Relaxed point defects in MgTePb2O6 (R3)

Each is one defect in a periodic cell, named by the atoms that it adds and removes. Nearby atoms may have rearranged, and its site needn't be the most stable one. Unless it was free, the lattice is the bulk crystal's, which may come from another functional.

One O vacancy (Mg8O47Pb16Te8), relaxed in r2SCAN:
79
Lattice="-5.6653 -3.2708 -9.2313 0 -6.5417 9.2313 0 0 27.6938" pbc="T T T"
O -5.514 -4.888 -3.353
Pb -5.629 -6.505 -1.096
O -4.293 -3.965 -1.137
Mg -5.643 -9.789 0.049
Mg -2.816 -4.884 0.083
O -1.45 -0.958 1.041
O -5.518 -8.073 1.143
O -4.342 -5.664 1.315
Pb -5.499 -3.2 1.329
O -2.777 -3.181 1.254
O -1.342 -2.607 3.345
O -4.302 -7.446 3.415
O -4.19 -2.718 3.392
Pb -2.753 -4.703 3.497
Pb -5.516 -9.673 3.633
Mg -2.82 -8.133 4.701
Mg -5.647 -3.281 4.693
O -4.38 -9.007 5.764
O -2.682 -6.459 5.8
O -1.564 -4.026 5.812
O -4.305 -4.269 5.927
Pb -5.608 -6.471 5.957
Te -0.007 -0.023 6.936
Te -2.814 -4.932 6.952
O -1.383 -0.931 7.95
O -4.074 -5.883 8.05
O -1.307 -5.619 7.953
O -2.907 -3.396 8.113
Pb -2.848 -8.149 8.35
O -4.282 -7.61 10.313
O -5.62 -4.798 10.35
Pb -2.843 -4.68 10.438
O -1.432 -2.635 10.48
O -4.257 -2.548 10.467
Te -2.824 -8.104 11.645
Te -5.624 -3.319 11.587
Te -0.004 -3.318 11.589
O -1.343 -4.334 12.585
O -4.22 -4.244 12.575
O -0.171 -1.839 12.784
Mg -2.813 -4.767 14.003
O -1.408 -5.979 14.932
O -4.279 -5.884 14.924
O -2.73 -3.15 15.071
Pb -2.806 -8.115 15.253
Te -5.625 -6.565 16.163
O -4.21 -7.386 17.182
O -5.549 -4.978 17.215
O -0.177 -4.96 17.186
O -1.268 -2.269 17.155
O -3.97 -2.554 17.431
Pb -5.641 -9.769 17.475
Pb -2.85 -4.88 17.519
Mg -0.001 -3.266 18.524
Mg -2.813 -8.138 18.552
O -2.78 -6.442 19.618
O -1.608 -4.019 19.599
O -4.268 -4.222 19.76
Te -2.816 -4.935 20.801
O -1.371 -5.706 21.797
O -1.27 -0.99 21.878
O -5.615 -8.397 22.039
Pb -2.761 -8.053 22.033
O -4.051 -5.858 21.957
O -2.836 -3.388 21.95
Pb -0.118 -3.16 22.112
Mg -5.624 -6.537 23.147
O -1.676 -7.235 24.2
O -1.307 -2.556 24.217
O -0.036 -4.874 24.301
Pb -2.767 -4.86 24.363
O -4.356 -7.529 24.482
Te -2.817 -8.16 25.448
O -1.316 -4.065 26.525
O -2.882 -6.589 26.568
Pb -2.859 -8.137 28.947
O -1.341 -5.774 28.983
Pb -0.119 -3.093 28.978
Pb -0.079 -6.455 33.566
